Relaxed crystal structures

Sn2Ge3O8 (R-3m), relaxed in r2SCAN:
{"group": "R-3m", "cell": {"a": 5.698, "c": 21.739}, "sites": [["Sn", "6c", 0, 0, 0.1019], ["Ge", "9e", 0.5, 0, 0], ["O", "18h", 0.1765, 0.8235, 0.9536], ["O", "6c", 0, 0, 0.3791]]}

SnGeO3 (C2/m), relaxed in r2SCAN:
{"group": "C2/m", "cell": {"a": 4.943, "b": 8.542, "c": 8.187, "beta": 107.46}, "sites": [["Sn", "4i", 0.1401, 0, 0.2816], ["Ge", "4g", 0, 0.3333, 0], ["O", "4i", 0.43, 0, 0.1332], ["O", "8j", 0.8843, 0.182, 0.1334]]}
